Relaxed structures: Pnma Cs2S(100) on I-42d CuGaSe2(103)

2 cells of Cs2S(100) on 2 of CuGaSe2(103), with [010] along [010]; the film is strained by +4.5% and −3.6% in the plane and −0.6% along its normal. The learned potential PET-MAD placed the film on the substrate, for up to three pairs of terminations. DFT then relaxed up to 6 Å on each side of the interface, with the rest of the substrate held and the rest of the film rigid, and the same atoms of each slab alone.

The interface (40 Cs, 32 Cu, 32 Ga, 20 S and 64 Se atoms), relaxed in r2SCAN+rVV10:
188
Lattice="5.5943 0 0 0 20.0888 0 0 0 60.48" pbc="T T F"
Se 4.053 0.865 7.191
Se 1.255 10.91 7.191
Se 1.378 7.05 8.035
Se 4.175 17.095 8.035
Ga 2.309 9.265 8.282
Ga 5.106 19.309 8.282
Se 1.384 3.21 8.944
Se 4.181 13.255 8.944
Cu 2.961 1.285 9.246
Ga 2.435 5.297 9.199
Cu 0.164 11.33 9.246
Ga 5.233 15.341 9.199
Se 4.207 9.44 9.759
Se 1.41 19.485 9.759
Cu 0.094 7.519 10.03
Cu 2.891 17.563 10.03
Se 4.308 5.599 10.605
Se 1.51 15.644 10.605
Ga 0.019 3.526 10.899
Ga 2.817 13.57 10.899
Se 4.153 1.66 11.314
Se 1.356 11.704 11.314
Ga 2.824 9.808 11.704
Ga 0.027 19.852 11.704
Se 1.391 7.875 12.05
Se 4.189 17.919 12.05
Cu 2.785 5.951 12.439
Cu 5.582 15.996 12.439
Se 1.42 4.018 12.851
Se 4.217 14.062 12.851
Cu 2.797 2.091 13.236
Cu 0 12.135 13.236
Se 1.399 0.182 13.632
Se 4.196 10.226 13.632
Ga 0 8.282 14.004
Ga 2.797 18.326 14.004
Se 4.174 6.355 14.389
Se 1.377 16.399 14.389
Ga 0 4.428 14.773
Ga 2.797 14.472 14.773
Se 4.196 2.483 15.145
Se 1.399 12.527 15.145
Cu 0 0.574 15.541
Cu 2.797 10.618 15.541
Se 1.42 8.691 15.926
Se 4.217 18.736 15.926
Cu 2.797 6.765 16.31
Cu 0 16.809 16.31
Se 1.399 4.856 16.706
Se 4.196 14.9 16.706
Ga 2.797 2.911 17.079
Ga 0 12.955 17.079
Se 1.377 0.984 17.463
Se 4.174 11.028 17.463
Ga 0 9.101 17.848
Ga 2.797 19.146 17.848
Se 4.196 7.157 18.22
Se 1.399 17.201 18.22
Cu 0 5.248 18.616
Cu 2.797 15.292 18.616
Se 4.217 3.321 19
Se 1.42 13.365 19
Cu 0 1.394 19.385
Cu 2.797 11.438 19.385
Se 1.399 9.53 19.781
Se 4.196 19.574 19.781
Ga 2.797 7.585 20.153
Ga 0 17.629 20.153
Se 1.377 5.658 20.538
Se 4.174 15.702 20.538
Ga 2.797 3.731 20.922
Ga 0 13.775 20.922
Se 1.399 1.786 21.294
Se 4.196 11.83 21.294
Cu 0 9.921 21.691
Cu 2.797 19.966 21.691
Se 4.217 7.995 22.075
Se 1.42 18.039 22.075
Cu 0 6.068 22.459
Cu 2.797 16.112 22.459
Se 4.196 4.159 22.856
Se 1.399 14.203 22.856
Ga 0 2.214 23.228
Ga 2.797 12.258 23.228
Se 4.174 0.287 23.612
Se 1.377 10.331 23.612
Ga 2.797 8.405 23.997
Ga 0 18.449 23.997
Se 1.399 6.46 24.369
Se 4.196 16.504 24.369
Cu 2.797 4.551 24.765
Cu 0 14.595 24.765
Se 1.42 2.624 25.15
Se 4.217 12.668 25.15
Cu 2.797 0.697 25.534
Cu 0 10.741 25.534
Se 4.196 8.832 25.93
Se 1.399 18.877 25.93
Ga 2.812 16.936 26.248
Ga 0.035 6.875 26.284
Se 4.171 4.955 26.688
Se 1.346 15.048 26.672
Ga 2.78 13.118 27.042
Ga 0.02 3.028 27.118
Se 1.429 11.133 27.444
Se 4.211 1.062 27.477
Cu 0.148 19.239 28.009
Cu 2.941 9.129 28.065
Se 4.093 17.41 28.232
Se 1.328 7.283 28.281
Cu 0.154 15.636 28.705
Cu 3.039 5.433 28.806
Se 4.216 13.664 28.911
Se 1.413 3.528 29.039
Ga 4.627 7.397 29.205
Ga 1.901 17.637 29.307
Ga 5.579 11.716 29.445
Ga 2.865 1.534 29.496
Cu 2.435 11.075 29.81
Se 4.302 9.726 30.067
Se 1.27 19.817 30.064
Cu 5.011 3.936 30.336
Cu 2.334 13.748 30.332
Se 1.339 15.879 30.771
Se 4.051 5.993 31.003
Se 3.894 2.201 31.519
Se 1.153 12.059 31.486
Cs 4.273 17.952 32.155
Cs 1.433 8.512 32.643
Cu 5.511 1.324 32.84
Cs 1.43 4.483 33.166
Cs 1.105 14.445 34.084
S 4.161 6.314 34.479
S 0.956 1.215 34.659
S 1.344 11.171 34.95
S 3.892 16.269 34.999
Cs 4.129 9.536 35.479
Cs 3.736 19.547 35.568
Cs 4.052 3.445 36.302
Cs 3.912 13.3 36.631
Cs 1.295 6.982 36.794
Cs 1.061 17.079 36.989
Cs 1.124 0.948 38.082
Cs 1.146 10.943 38.238
S 1.137 4.16 38.818
S 1.137 14.204 38.818
S 3.937 9.183 38.948
S 3.937 19.227 38.948
Cs 3.934 5.948 39.727
Cs 3.934 15.992 39.727
Cs 3.935 1.973 40.799
Cs 3.935 12.018 40.799
Cs 1.138 8.442 41.173
Cs 1.138 18.486 41.173
Cs 1.136 4.465 42.245
Cs 1.136 14.51 42.245
S 1.136 1.23 43.03
S 1.136 11.275 43.03
S 3.93 6.252 43.156
S 3.93 16.296 43.156
Cs 3.935 9.487 43.939
Cs 3.935 19.531 43.939
Cs 3.932 3.418 45.009
Cs 3.932 13.462 45.009
Cs 1.135 6.995 45.384
Cs 1.135 17.039 45.384
Cs 1.138 0.925 46.455
Cs 1.138 10.97 46.455
S 1.137 4.16 47.234
S 1.137 14.204 47.234
S 3.937 9.183 47.364
S 3.937 19.227 47.364
Cs 3.937 5.953 48.074
Cs 3.937 15.998 48.074
Cs 3.94 1.927 49.294
Cs 3.94 11.971 49.294
Cs 1.144 8.446 49.76
Cs 1.144 18.49 49.76
Cs 1.139 4.548 50.631
Cs 1.139 14.592 50.631
S 3.933 6.179 51.486
S 3.933 16.224 51.486
S 1.127 1.265 51.742
S 1.127 11.309 51.742
Cs 3.935 9.191 52.783
Cs 3.935 19.235 52.783
Cs 3.932 3.221 53.169
Cs 3.932 13.265 53.169

The strained slab of Pnma Cs2S(100) alone (40 Cs and 20 S atoms), relaxed in r2SCAN+rVV10:
60
Lattice="5.5943 0 0 0 20.0888 0 0 0 33.6" pbc="T T F"
Cs 1.136 8.272 6.795
Cs 1.14 18.319 6.793
Cs 1.132 4.218 7.185
Cs 1.139 14.263 7.183
S 3.929 6.333 8.12
S 3.936 16.377 8.118
S 1.141 1.19 8.434
S 1.136 11.235 8.433
Cs 3.933 9.597 9.258
Cs 3.938 19.642 9.259
Cs 3.93 3.451 10.141
Cs 3.936 13.494 10.139
Cs 1.134 6.988 10.625
Cs 1.138 17.029 10.62
Cs 1.137 0.957 11.813
Cs 1.138 11.002 11.813
S 1.136 4.19 12.527
S 1.136 14.234 12.527
S 3.935 9.213 12.657
S 3.935 19.257 12.657
Cs 3.932 5.978 13.436
Cs 3.932 16.022 13.436
Cs 3.933 2.003 14.508
Cs 3.933 12.047 14.508
Cs 1.137 8.472 14.882
Cs 1.137 18.516 14.882
Cs 1.135 4.495 15.954
Cs 1.135 14.539 15.954
S 1.134 1.26 16.739
S 1.134 11.304 16.739
S 3.929 6.282 16.864
S 3.929 16.326 16.864
Cs 3.933 9.517 17.648
Cs 3.933 19.561 17.648
Cs 3.93 3.448 18.718
Cs 3.93 13.492 18.718
Cs 1.133 7.024 19.093
Cs 1.133 17.069 19.093
Cs 1.136 0.955 20.163
Cs 1.136 10.999 20.163
S 1.136 4.19 20.943
S 1.136 14.234 20.943
S 3.935 9.213 21.073
S 3.935 19.257 21.073
Cs 3.936 5.983 21.783
Cs 3.936 16.027 21.783
Cs 3.938 1.956 23.003
Cs 3.938 12.001 23.003
Cs 1.142 8.475 23.468
Cs 1.142 18.52 23.468
Cs 1.137 4.577 24.34
Cs 1.137 14.622 24.34
S 3.931 6.209 25.195
S 3.931 16.253 25.195
S 1.125 1.295 25.45
S 1.125 11.339 25.45
Cs 3.934 9.221 26.492
Cs 3.934 19.265 26.492
Cs 3.93 3.251 26.878
Cs 3.93 13.295 26.878

The interface (40 Cs, 32 Cu, 32 Ga, 20 S and 64 Se atoms), relaxed in r2SCAN+rVV10:
188
Lattice="5.5943 0 0 0 20.0888 0 0 0 60.48" pbc="T T F"
Se 4.053 0.865 6.876
Se 1.255 10.91 6.876
Se 1.378 7.05 7.72
Se 4.175 17.095 7.72
Ga 2.309 9.265 7.967
Ga 5.106 19.309 7.967
Se 1.384 3.21 8.629
Se 4.181 13.255 8.629
Cu 2.961 1.285 8.931
Ga 2.435 5.297 8.884
Cu 0.164 11.33 8.931
Ga 5.233 15.341 8.884
Se 4.207 9.44 9.444
Se 1.41 19.485 9.444
Cu 0.094 7.519 9.715
Cu 2.891 17.563 9.715
Se 4.308 5.599 10.289
Se 1.51 15.644 10.289
Ga 0.019 3.526 10.584
Ga 2.817 13.57 10.584
Se 4.153 1.66 10.999
Se 1.356 11.704 10.999
Ga 2.824 9.808 11.389
Ga 0.027 19.852 11.389
Se 1.391 7.875 11.735
Se 4.189 17.919 11.735
Cu 2.785 5.951 12.124
Cu 5.582 15.996 12.124
Se 1.42 4.018 12.536
Se 4.217 14.062 12.536
Cu 2.797 2.091 12.921
Cu 0 12.135 12.921
Se 1.399 0.182 13.317
Se 4.196 10.226 13.317
Ga 0 8.282 13.689
Ga 2.797 18.326 13.689
Se 4.174 6.355 14.074
Se 1.377 16.399 14.074
Ga 0 4.428 14.458
Ga 2.797 14.472 14.458
Se 4.196 2.483 14.83
Se 1.399 12.527 14.83
Cu 0 0.574 15.226
Cu 2.797 10.618 15.226
Se 1.42 8.691 15.611
Se 4.217 18.736 15.611
Cu 2.797 6.765 15.995
Cu 0 16.809 15.995
Se 1.399 4.856 16.391
Se 4.196 14.9 16.391
Ga 2.797 2.911 16.764
Ga 0 12.955 16.764
Se 1.377 0.984 17.148
Se 4.174 11.028 17.148
Ga 0 9.101 17.532
Ga 2.797 19.146 17.532
Se 4.196 7.157 17.905
Se 1.399 17.201 17.905
Cu 0 5.248 18.301
Cu 2.797 15.292 18.301
Se 4.217 3.321 18.685
Se 1.42 13.365 18.685
Cu 0 1.394 19.07
Cu 2.797 11.438 19.07
Se 1.399 9.53 19.466
Se 4.196 19.574 19.466
Ga 2.797 7.585 19.838
Ga 0 17.629 19.838
Se 1.377 5.658 20.223
Se 4.174 15.702 20.223
Ga 2.797 3.731 20.607
Ga 0 13.775 20.607
Se 1.399 1.786 20.979
Se 4.196 11.83 20.979
Cu 0 9.921 21.375
Cu 2.797 19.966 21.375
Se 4.217 7.995 21.76
Se 1.42 18.039 21.76
Cu 0 6.068 22.144
Cu 2.797 16.112 22.144
Se 4.196 4.159 22.54
Se 1.399 14.203 22.54
Ga 0 2.214 22.913
Ga 2.797 12.258 22.913
Se 4.174 0.287 23.297
Se 1.377 10.331 23.297
Ga 2.797 8.405 23.681
Ga 0 18.449 23.681
Se 1.399 6.46 24.054
Se 4.196 16.504 24.054
Cu 2.797 4.551 24.45
Cu 0 14.595 24.45
Se 1.42 2.624 24.834
Se 4.217 12.668 24.834
Cu 2.797 0.697 25.219
Cu 0 10.741 25.219
Se 4.196 8.832 25.615
Se 1.399 18.877 25.615
Ga 2.795 16.908 25.937
Ga 0.038 6.898 25.99
Se 4.145 4.965 26.377
Se 1.376 14.994 26.377
Ga 5.582 3.058 26.743
Ga 2.812 13.034 26.781
Se 4.152 1.133 27.13
Se 1.443 11.076 27.188
Cu 5.555 19.324 27.526
Cu 2.977 9.084 27.783
Se 4.199 17.331 27.889
Se 1.285 7.29 28.012
Cu 2.826 5.361 28.428
Cu 0.226 15.516 28.43
Se 1.289 3.485 28.736
Se 4.26 13.579 28.657
Ga 4.437 7.281 28.781
Ga 2.856 1.651 29.137
Ga 0.101 11.625 29.197
Ga 2.196 17.375 29.179
Se 1.452 19.66 29.385
Se 4.306 9.739 29.756
Cu 4.983 3.698 30.162
Cu 2.454 13.654 30.152
Cu 5.335 0.511 30.503
Se 1.346 15.743 30.547
Se 3.965 5.769 30.573
Cu 2.731 11.108 30.591
Se 3.816 1.946 31.288
Se 0.978 12.255 31.36
Cs 1.361 8.065 32.274
Cs 1.738 18.4 32.934
Cs 4.41 15.202 33.283
Cs 4.367 5.248 34.005
S 4.325 8.701 34.594
S 4.516 18.72 34.773
S 1.612 14.208 34.892
Cs 1.577 10.881 35.073
S 1.588 4.091 35.402
Cs 1.66 0.874 35.54
Cs 1.613 7.069 36.706
Cs 1.617 16.959 36.679
Cs 4.403 13.382 36.941
Cs 4.413 3.196 37.263
Cs 4.41 9.411 38.004
Cs 4.422 19.373 38.107
S 4.413 6.126 38.897
S 4.413 16.17 38.897
S 1.618 1.103 39.027
S 1.618 11.147 39.027
Cs 1.615 4.338 39.806
Cs 1.615 14.382 39.806
Cs 1.616 8.312 40.878
Cs 1.616 18.357 40.878
Cs 4.414 1.844 41.252
Cs 4.414 11.888 41.252
Cs 4.412 5.821 42.324
Cs 4.412 15.865 42.324
S 4.411 9.056 43.109
S 4.411 19.1 43.109
S 1.612 4.034 43.235
S 1.612 14.078 43.235
Cs 1.616 0.799 44.018
Cs 1.616 10.843 44.018
Cs 1.613 6.868 45.089
Cs 1.613 16.912 45.089
Cs 4.41 3.291 45.463
Cs 4.41 13.335 45.463
Cs 4.413 9.361 46.534
Cs 4.413 19.405 46.534
S 4.413 6.126 47.314
S 4.413 16.17 47.314
S 1.618 1.103 47.444
S 1.618 11.147 47.444
Cs 1.621 4.322 48.329
Cs 1.621 14.366 48.329
Cs 1.619 8.353 49.282
Cs 1.619 18.397 49.282
Cs 4.416 1.871 49.607
Cs 4.416 11.916 49.607
Cs 4.421 5.894 50.938
Cs 4.421 15.938 50.938
S 4.408 9.187 51.465
S 4.408 19.232 51.465
S 1.617 3.613 51.772
S 1.617 13.658 51.772
Cs 1.613 0.072 52.899
Cs 1.613 10.117 52.899
Cs 4.422 2.818 53.434
Cs 4.422 12.862 53.434

The strained slab of Pnma Cs2S(100) alone (40 Cs and 20 S atoms), relaxed in r2SCAN+rVV10:
60
Lattice="5.5943 0 0 0 20.0888 0 0 0 33.6" pbc="T T F"
Cs 1.634 7.782 6.638
Cs 1.626 17.844 6.632
Cs 4.431 5.104 7.128
Cs 4.424 15.162 7.138
S 4.431 8.625 8.203
S 4.424 18.682 8.199
S 1.634 4.168 8.507
S 1.628 14.21 8.509
Cs 1.63 0.856 9.029
Cs 1.634 10.895 9.025
Cs 1.626 6.875 10.425
Cs 1.633 16.916 10.426
Cs 4.423 3.29 10.682
Cs 4.429 13.331 10.681
Cs 4.431 9.311 11.646
Cs 4.431 19.356 11.643
S 4.429 6.076 12.51
S 4.429 16.12 12.51
S 1.634 1.053 12.64
S 1.634 11.097 12.64
Cs 1.631 4.288 13.419
Cs 1.631 14.332 13.419
Cs 1.632 8.262 14.491
Cs 1.632 18.307 14.491
Cs 4.43 1.794 14.865
Cs 4.43 11.838 14.865
Cs 4.428 5.771 15.937
Cs 4.428 15.815 15.937
S 4.427 9.006 16.722
S 4.427 19.05 16.722
S 1.628 3.984 16.848
S 1.628 14.028 16.848
Cs 1.632 0.749 17.631
Cs 1.632 10.793 17.631
Cs 1.629 6.818 18.702
Cs 1.629 16.862 18.702
Cs 4.426 3.241 19.076
Cs 4.426 13.285 19.076
Cs 4.429 9.31 20.147
Cs 4.429 19.355 20.147
S 4.429 6.076 20.927
S 4.429 16.12 20.927
S 1.634 1.053 21.057
S 1.634 11.097 21.057
Cs 1.638 4.272 21.942
Cs 1.638 14.316 21.942
Cs 1.636 8.303 22.894
Cs 1.636 18.347 22.894
Cs 4.432 1.821 23.22
Cs 4.432 11.866 23.22
Cs 4.438 5.844 24.55
Cs 4.438 15.888 24.55
S 4.424 9.137 25.078
S 4.424 19.182 25.078
S 1.633 3.563 25.385
S 1.633 13.607 25.385
Cs 1.629 0.022 26.512
Cs 1.629 10.066 26.512
Cs 4.438 2.768 27.047
Cs 4.438 12.812 27.047

The interface (40 Cs, 32 Cu, 32 Ga, 20 S and 64 Se atoms), relaxed in r2SCAN+rVV10:
188
Lattice="5.5943 0 0 0 20.0888 0 0 0 60.48" pbc="T T F"
Se 3.852 9.321 6.948
Se 1.055 19.365 6.948
Se 4.085 5.571 7.587
Se 1.288 15.615 7.587
Cu 2.649 0.664 7.659
Cu 5.447 10.708 7.659
Cu 5.125 7.651 8.055
Cu 2.328 17.696 8.055
Ga 5.162 3.937 8.757
Ga 2.365 13.981 8.757
Se 4.246 1.71 8.856
Se 1.448 11.754 8.856
Ga 2.873 9.735 9.059
Ga 0.076 19.779 9.059
Se 1.408 7.808 9.489
Se 4.205 17.852 9.489
Cu 3.032 5.923 9.702
Cu 0.235 15.968 9.702
Se 1.428 4.074 10.26
Se 4.225 14.119 10.26
Cu 2.714 2.082 10.693
Cu 5.512 12.126 10.693
Se 1.384 0.133 11.072
Se 4.181 10.177 11.072
Ga 0.028 8.256 11.418
Ga 2.825 18.3 11.418
Se 4.163 6.341 11.799
Se 1.366 16.385 11.799
Ga 0 4.428 12.203
Ga 2.797 14.472 12.203
Se 4.196 2.483 12.576
Se 1.399 12.527 12.576
Cu 0 0.574 12.972
Cu 2.797 10.618 12.972
Se 1.42 8.691 13.356
Se 4.217 18.736 13.356
Cu 2.797 6.765 13.74
Cu 0 16.809 13.74
Se 1.399 4.856 14.137
Se 4.196 14.9 14.137
Ga 2.797 2.911 14.509
Ga 0 12.955 14.509
Se 1.377 0.984 14.893
Se 4.174 11.028 14.893
Ga 0 9.101 15.278
Ga 2.797 19.146 15.278
Se 4.196 7.157 15.65
Se 1.399 17.201 15.65
Cu 0 5.248 16.046
Cu 2.797 15.292 16.046
Se 4.217 3.321 16.431
Se 1.42 13.365 16.431
Cu 0 1.394 16.815
Cu 2.797 11.438 16.815
Se 1.399 9.53 17.211
Se 4.196 19.574 17.211
Ga 2.797 7.585 17.584
Ga 0 17.629 17.584
Se 1.377 5.658 17.968
Se 4.174 15.702 17.968
Ga 2.797 3.731 18.352
Ga 0 13.775 18.352
Se 1.399 1.786 18.725
Se 4.196 11.83 18.725
Cu 0 9.921 19.121
Cu 2.797 19.966 19.121
Se 4.217 7.995 19.505
Se 1.42 18.039 19.505
Cu 0 6.068 19.89
Cu 2.797 16.112 19.89
Se 4.196 4.159 20.286
Se 1.399 14.203 20.286
Ga 0 2.214 20.658
Ga 2.797 12.258 20.658
Se 4.174 0.287 21.043
Se 1.377 10.331 21.043
Ga 2.797 8.405 21.427
Ga 0 18.449 21.427
Se 1.399 6.46 21.799
Se 4.196 16.504 21.799
Cu 2.797 4.551 22.195
Cu 0 14.595 22.195
Se 1.42 2.624 22.58
Se 4.217 12.668 22.58
Cu 2.797 0.697 22.964
Cu 0 10.741 22.964
Se 4.196 8.832 23.36
Se 1.399 18.877 23.36
Ga 0 6.888 23.733
Ga 2.797 16.932 23.733
Se 4.174 4.961 24.117
Se 1.377 15.005 24.117
Ga 0 3.034 24.501
Ga 2.797 13.078 24.501
Se 4.196 1.089 24.874
Se 1.399 11.133 24.874
Cu 2.797 9.225 25.27
Cu 0 19.269 25.27
Se 1.414 7.314 25.657
Se 4.201 17.338 25.689
Cu 2.783 5.373 26.084
Cu 0.08 15.446 26.149
Se 4.217 13.52 26.408
Se 1.393 3.43 26.451
Ga 2.818 1.474 26.791
Ga 0.093 11.643 26.839
Se 4.139 9.759 27.204
Se 1.333 19.684 27.209
Ga 5.561 7.869 27.54
Ga 2.787 17.791 27.654
Se 4.356 5.725 27.862
Se 1.483 15.743 28.102
Cu 0.027 3.693 28.448
Cu 3.114 13.955 28.616
Se 4.114 1.839 28.781
Se 1.349 12.127 28.852
Ga 2.427 6.042 29.136
Cu 0.275 0.058 29.334
Cu 2.851 10.187 29.284
Ga 4.797 15.704 29.254
Se 1.429 8.162 29.439
Se 4.276 18.109 29.513
Ga 1.984 1.974 29.953
Ga 4.593 12.514 29.996
Se 1.36 4.346 30.363
Se 4.213 10.553 31.203
Se 1.074 0.593 31.533
Se 4.397 14.636 31.51
Cs 1.703 17.251 32.132
Cs 1.58 12.504 32.721
Cs 1.201 7.385 32.94
Cs 1.482 3.261 33.836
S 4.718 15.142 33.764
S 4.267 5.239 34.689
S 1.513 20.022 34.726
S 1.353 10.174 34.957
Cs 4.323 18.419 35.158
Cs 4.144 8.466 35.443
Cs 4.312 12.246 36.148
Cs 4.268 2.254 36.438
Cs 1.505 15.908 36.725
Cs 1.433 5.994 36.891
Cs 1.477 19.901 38.041
Cs 1.473 9.874 38.199
S 1.472 3.053 38.682
S 1.472 13.097 38.682
S 4.272 8.076 38.812
S 4.272 18.12 38.812
Cs 4.269 4.84 39.592
Cs 4.269 14.885 39.592
Cs 4.27 0.866 40.664
Cs 4.27 10.91 40.664
Cs 1.473 7.334 41.037
Cs 1.473 17.379 41.037
Cs 1.471 3.358 42.11
Cs 1.471 13.402 42.11
S 1.471 0.123 42.895
S 1.471 10.167 42.895
S 4.266 5.144 43.02
S 4.266 15.189 43.02
Cs 4.27 8.379 43.804
Cs 4.27 18.424 43.804
Cs 4.267 2.311 44.874
Cs 4.267 12.355 44.874
Cs 1.47 5.887 45.248
Cs 1.47 15.932 45.248
Cs 1.473 9.862 46.319
Cs 1.473 19.907 46.319
S 1.472 3.053 47.099
S 1.472 13.097 47.099
S 4.272 8.076 47.229
S 4.272 18.12 47.229
Cs 4.272 4.846 47.939
Cs 4.272 14.89 47.939
Cs 4.275 0.819 49.158
Cs 4.275 10.864 49.158
Cs 1.479 7.338 49.624
Cs 1.479 17.383 49.624
Cs 1.474 3.44 50.495
Cs 1.474 13.485 50.495
S 4.268 5.072 51.351
S 4.268 15.116 51.351
S 1.462 0.158 51.606
S 1.462 10.202 51.606
Cs 4.27 8.084 52.648
Cs 4.27 18.128 52.648
Cs 4.267 2.113 53.033
Cs 4.267 12.158 53.033
